Relaxed structures from a DFT study of AlClI3 adsorbed on Al/Sc-terminated Al3Sc(111)

They can include metastable forms and reference structures, such as a clean host or a free molecule. Learned potentials proposed many of the starting structures, and made any amorphous part.

A slab (Al49ClI3Sc16), relaxed in rev-vdW-DF2 with the first 32 atoms held:
69
Lattice="11.5808 0 0 -5.7904 10.0292 0 0 0 27.5" pbc="T T F"
Sc 0 0 6
Al 2.895 0 6
Sc 5.79 0 6
Al 8.686 0 6
Al -1.448 2.507 6
Al 1.448 2.507 6
Al 4.343 2.507 6
Al 7.238 2.507 6
Sc -2.895 5.015 6
Al 0 5.015 6
Sc 2.895 5.015 6
Al 5.79 5.015 6
Al -4.343 7.522 6
Al -1.448 7.522 6
Al 1.448 7.522 6
Al 4.343 7.522 6
Al 1.448 0.836 8.364
Al 4.343 0.836 8.364
Al 7.238 0.836 8.364
Al 10.133 0.836 8.364
Sc 0 3.343 8.364
Al 2.895 3.343 8.364
Sc 5.79 3.343 8.364
Al 8.686 3.343 8.364
Al -1.448 5.85 8.364
Al 1.448 5.85 8.364
Al 4.343 5.85 8.364
Al 7.238 5.85 8.364
Sc -2.895 8.358 8.364
Al 0 8.358 8.364
Sc 2.895 8.358 8.364
Al 5.79 8.358 8.364
Sc 2.928 1.662 10.738
Al 5.794 1.669 10.717
Al -1.451 4.202 10.735
Al 4.37 4.185 10.739
Sc -0.006 6.667 10.72
Sc 5.783 6.695 10.71
Al 4.346 9.177 10.736
Al 0.019 1.702 10.808
Sc 8.704 1.673 10.791
Al 1.428 4.162 10.756
Al 7.223 4.191 10.759
Al -2.905 6.714 10.796
Al 2.883 6.744 10.769
Al -4.343 9.183 10.754
Al -1.454 9.168 10.764
Al 1.442 9.173 10.772
Al 7.13 2.514 13.045
Sc 2.881 5.051 13.034
Sc 5.736 0.019 13.128
Al -1.383 2.582 13.133
Al -2.98 9.936 13.113
Al 2.798 9.892 13.127
Al 1.551 2.563 13.161
Al 4.363 2.639 13.182
Al -0.018 4.967 13.237
Al 5.714 5.034 13.175
Sc 8.65 4.981 13.165
Al -1.49 7.498 13.235
Sc 5.76 10.026 13.153
Al 1.39 7.505 13.296
Al 4.301 7.522 13.252
Al 7.234 7.519 13.264
Cl 10.796 1.345 15.138
Al 7.36 0.919 15.457
I 4.661 0.739 15.887
I 7.946 3.649 15.882
I 2.476 9.751 17.489

A slab (Al49ClI3Sc16), relaxed in rev-vdW-DF2 with the first 32 atoms held:
69
Lattice="11.5808 0 0 -5.7904 10.0292 0 0 0 27.5" pbc="T T F"
Sc 0 0 6
Al 2.895 0 6
Sc 5.79 0 6
Al 8.686 0 6
Al -1.448 2.507 6
Al 1.448 2.507 6
Al 4.343 2.507 6
Al 7.238 2.507 6
Sc -2.895 5.015 6
Al 0 5.015 6
Sc 2.895 5.015 6
Al 5.79 5.015 6
Al -4.343 7.522 6
Al -1.448 7.522 6
Al 1.448 7.522 6
Al 4.343 7.522 6
Al 1.448 0.836 8.364
Al 4.343 0.836 8.364
Al 7.238 0.836 8.364
Al 10.133 0.836 8.364
Sc 0 3.343 8.364
Al 2.895 3.343 8.364
Sc 5.79 3.343 8.364
Al 8.686 3.343 8.364
Al -1.448 5.85 8.364
Al 1.448 5.85 8.364
Al 4.343 5.85 8.364
Al 7.238 5.85 8.364
Sc -2.895 8.358 8.364
Al 0 8.358 8.364
Sc 2.895 8.358 8.364
Al 5.79 8.358 8.364
Sc 8.678 1.653 10.699
Al 4.307 4.161 10.744
Sc 0.002 6.706 10.691
Sc 5.795 6.658 10.749
Al -4.346 9.192 10.747
Al -1.451 9.175 10.735
Al -0.029 1.682 10.754
Sc 2.882 1.654 10.774
Al 5.784 1.695 10.764
Al 7.206 4.141 10.789
Al -1.453 4.163 10.763
Al 1.403 4.171 10.795
Al -2.889 6.691 10.752
Al 2.896 6.692 10.781
Al 1.498 9.165 10.752
Al 4.325 9.162 10.789
Sc 0.038 10.02 13.032
Al 1.437 2.525 13.102
Al -0.084 5.143 13.124
Al -4.314 7.568 13.071
Sc 0.023 0.009 13.161
Al -1.433 2.531 13.192
Al 4.419 2.493 13.222
Al 7.245 2.454 13.187
Al 5.708 4.935 13.157
Sc 2.848 5.001 13.213
Sc 8.666 5.012 13.152
Al 4.332 7.542 13.203
Al -1.447 7.575 13.167
Al 1.484 7.581 13.184
Al -2.795 9.973 13.228
Al 2.904 9.998 13.254
Al 0.949 4.035 15.255
I 1.554 0.182 15.643
I 7.215 5.68 15.551
I 3.124 5.134 16.256
Cl -0.359 3.468 16.827

A slab (Al49ClI3Sc16), relaxed in rev-vdW-DF2 with the first 32 atoms held:
69
Lattice="11.5808 0 0 -5.7904 10.0292 0 0 0 27.5" pbc="T T F"
Sc 0 0 6
Al 2.895 0 6
Sc 5.79 0 6
Al 8.686 0 6
Al -1.448 2.507 6
Al 1.448 2.507 6
Al 4.343 2.507 6
Al 7.238 2.507 6
Sc -2.895 5.015 6
Al 0 5.015 6
Sc 2.895 5.015 6
Al 5.79 5.015 6
Al -4.343 7.522 6
Al -1.448 7.522 6
Al 1.448 7.522 6
Al 4.343 7.522 6
Al 1.448 0.836 8.364
Al 4.343 0.836 8.364
Al 7.238 0.836 8.364
Al 10.133 0.836 8.364
Sc 0 3.343 8.364
Al 2.895 3.343 8.364
Sc 5.79 3.343 8.364
Al 8.686 3.343 8.364
Al -1.448 5.85 8.364
Al 1.448 5.85 8.364
Al 4.343 5.85 8.364
Al 7.238 5.85 8.364
Sc -2.895 8.358 8.364
Al 0 8.358 8.364
Sc 2.895 8.358 8.364
Al 5.79 8.358 8.364
Sc 2.903 1.656 10.688
Al -1.42 4.186 10.721
Al 7.242 4.162 10.721
Al -2.912 6.728 10.747
Sc -0.019 6.67 10.711
Al 4.357 9.198 10.719
Al 0.01 1.71 10.791
Al 5.799 1.671 10.758
Sc 8.702 1.684 10.774
Al 1.455 4.175 10.77
Al 4.385 4.155 10.799
Al 2.889 6.69 10.751
Sc 5.775 6.672 10.767
Al -4.332 9.18 10.771
Al -1.46 9.176 10.765
Al 1.477 9.163 10.811
Sc -2.886 5.044 13.015
Sc -0.021 0.041 13.143
Al 8.632 0.025 13.146
Al 4.376 2.486 13.074
Al 4.261 7.667 13.078
Al -1.458 2.632 13.213
Al 1.506 2.555 13.161
Al 7.21 2.596 13.193
Al -0.004 4.966 13.225
Sc 2.943 5.027 13.173
Al 5.889 4.983 13.236
Al 1.362 7.421 13.173
Al -1.52 7.52 13.176
Al -2.949 9.978 13.168
Sc -0.014 10.014 13.175
Al -4.346 7.536 13.259
Cl 4.504 5.257 15.152
Al 1.619 8.977 15.295
I 10.687 1.292 15.621
I 5.257 0.279 16.154
I 2.845 8.079 17.281

A slab (Al49ClI3Sc16), relaxed in rev-vdW-DF2 with the first 32 atoms held:
69
Lattice="11.5808 0 0 -5.7904 10.0292 0 0 0 27.5" pbc="T T F"
Sc 0 0 6
Al 2.895 0 6
Sc 5.79 0 6
Al 8.686 0 6
Al -1.448 2.507 6
Al 1.448 2.507 6
Al 4.343 2.507 6
Al 7.238 2.507 6
Sc -2.895 5.015 6
Al 0 5.015 6
Sc 2.895 5.015 6
Al 5.79 5.015 6
Al -4.343 7.522 6
Al -1.448 7.522 6
Al 1.448 7.522 6
Al 4.343 7.522 6
Al 1.448 0.836 8.364
Al 4.343 0.836 8.364
Al 7.238 0.836 8.364
Al 10.133 0.836 8.364
Sc 0 3.343 8.364
Al 2.895 3.343 8.364
Sc 5.79 3.343 8.364
Al 8.686 3.343 8.364
Al -1.448 5.85 8.364
Al 1.448 5.85 8.364
Al 4.343 5.85 8.364
Al 7.238 5.85 8.364
Sc -2.895 8.358 8.364
Al 0 8.358 8.364
Sc 2.895 8.358 8.364
Al 5.79 8.358 8.364
Sc 2.902 1.677 10.719
Al 5.781 1.698 10.738
Sc 0 6.702 10.694
Sc 5.771 6.694 10.727
Al 4.339 9.222 10.743
Al 0.028 1.662 10.755
Sc 8.695 1.7 10.781
Al -1.411 4.186 10.773
Al 1.434 4.176 10.808
Al 4.35 4.17 10.77
Al 7.235 4.184 10.75
Al -2.881 6.685 10.753
Al 2.879 6.715 10.759
Al -4.326 9.19 10.8
Al -1.493 9.174 10.767
Al 1.48 9.193 10.759
Al 4.276 7.633 13.042
Sc -0.02 10.028 13.034
Al -1.305 2.54 13.124
Al 5.849 4.983 13.065
Al -4.289 7.513 13.127
Al 4.368 2.518 13.238
Al 7.135 2.467 13.223
Sc -2.867 5.008 13.154
Al 0.054 5.041 13.209
Sc 2.95 5.069 13.163
Al -1.446 7.544 13.227
Al 1.44 7.578 13.199
Sc -5.783 10.02 13.231
Al -2.873 10.016 13.241
Al 2.836 10.009 13.2
Al 1.477 2.553 13.258
Al 6.234 7.824 15.482
I 8.61 3.425 15.561
I 4.197 5.941 15.818
I 11.071 0.155 16.197
Cl -3.995 7.252 17.037

A slab (Al49ClI3Sc16), relaxed in rev-vdW-DF2 with the first 32 atoms held:
69
Lattice="11.5808 0 0 -5.7904 10.0292 0 0 0 27.5" pbc="T T F"
Sc 0 0 6
Al 2.895 0 6
Sc 5.79 0 6
Al 8.686 0 6
Al -1.448 2.507 6
Al 1.448 2.507 6
Al 4.343 2.507 6
Al 7.238 2.507 6
Sc -2.895 5.015 6
Al 0 5.015 6
Sc 2.895 5.015 6
Al 5.79 5.015 6
Al -4.343 7.522 6
Al -1.448 7.522 6
Al 1.448 7.522 6
Al 4.343 7.522 6
Al 1.448 0.836 8.364
Al 4.343 0.836 8.364
Al 7.238 0.836 8.364
Al 10.133 0.836 8.364
Sc 0 3.343 8.364
Al 2.895 3.343 8.364
Sc 5.79 3.343 8.364
Al 8.686 3.343 8.364
Al -1.448 5.85 8.364
Al 1.448 5.85 8.364
Al 4.343 5.85 8.364
Al 7.238 5.85 8.364
Sc -2.895 8.358 8.364
Al 0 8.358 8.364
Sc 2.895 8.358 8.364
Al 5.79 8.358 8.364
Sc 2.89 1.673 10.709
Sc 8.682 1.674 10.712
Sc -0.002 6.687 10.733
Sc 5.786 6.689 10.709
Al -0.004 1.714 10.771
Al 5.787 1.7 10.808
Al -1.453 4.164 10.756
Al 1.441 4.163 10.759
Al 4.358 4.17 10.801
Al 7.212 4.168 10.808
Al -2.91 6.702 10.764
Al 2.906 6.7 10.759
Al -4.313 9.176 10.766
Al -1.469 9.198 10.764
Al 1.457 9.206 10.756
Al 4.305 9.176 10.771
Sc 0 0 13.051
Al -0.008 4.916 13.066
Al -1.526 7.567 13.082
Al 1.529 7.579 13.066
Al -1.42 2.498 13.224
Al 1.423 2.487 13.236
Sc -2.87 5.031 13.18
Sc 2.864 5.033 13.179
Al -4.343 7.563 13.223
Al 4.349 7.553 13.236
Al -2.931 10.009 13.223
Sc -0.002 9.999 13.18
Al 2.917 10.01 13.224
Al 4.355 2.524 13.253
Al 7.223 2.516 13.269
Al 5.782 4.996 13.253
I -2.182 5.428 16.17
I 2.154 5.444 16.159
I -0.001 9.207 16.17
Al -0.018 6.698 16.913
Cl -0.011 6.694 19.022

A slab (Al49ClI3Sc16), relaxed in rev-vdW-DF2 with the first 32 atoms held:
69
Lattice="11.5808 0 0 -5.7904 10.0292 0 0 0 27.5" pbc="T T F"
Sc 0 0 6
Al 2.895 0 6
Sc 5.79 0 6
Al 8.686 0 6
Al -1.448 2.507 6
Al 1.448 2.507 6
Al 4.343 2.507 6
Al 7.238 2.507 6
Sc -2.895 5.015 6
Al 0 5.015 6
Sc 2.895 5.015 6
Al 5.79 5.015 6
Al -4.343 7.522 6
Al -1.448 7.522 6
Al 1.448 7.522 6
Al 4.343 7.522 6
Al 1.448 0.836 8.364
Al 4.343 0.836 8.364
Al 7.238 0.836 8.364
Al 10.133 0.836 8.364
Sc 0 3.343 8.364
Al 2.895 3.343 8.364
Sc 5.79 3.343 8.364
Al 8.686 3.343 8.364
Al -1.448 5.85 8.364
Al 1.448 5.85 8.364
Al 4.343 5.85 8.364
Al 7.238 5.85 8.364
Sc -2.895 8.358 8.364
Al 0 8.358 8.364
Sc 2.895 8.358 8.364
Al 5.79 8.358 8.364
Al 0.017 1.688 10.73
Sc 2.894 1.668 10.723
Sc 0.002 6.709 10.742
Al 2.9 6.69 10.726
Sc 5.775 6.691 10.73
Al 1.465 9.215 10.748
Al 5.77 1.668 10.758
Sc 8.688 1.7 10.765
Al -1.442 4.181 10.756
Al 1.426 4.168 10.809
Al 4.337 4.167 10.78
Al 7.206 4.175 10.764
Al -2.909 6.686 10.765
Al -4.3 9.163 10.766
Al -1.479 9.182 10.761
Al 4.312 9.194 10.755
Sc 0.031 0.001 13.035
Al 1.574 7.544 13.025
Al 5.807 4.955 13.103
Sc 8.672 4.971 13.138
Al -1.547 7.47 13.133
Sc -0.001 9.952 13.136
Al 8.733 0.004 13.193
Al 7.128 2.433 13.216
Al -1.314 2.481 13.174
Al 4.371 2.477 13.245
Al -0.004 4.999 13.166
Sc 2.912 5.044 13.184
Al 4.344 7.627 13.181
Al -2.904 9.979 13.234
Al 1.459 2.492 13.264
Al -4.343 7.52 13.29
I 8.577 3.357 15.547
Al 1.052 5.892 15.454
I 0.292 8.554 15.831
I 3.676 5.606 16.047
Cl 0.104 4.995 17.147
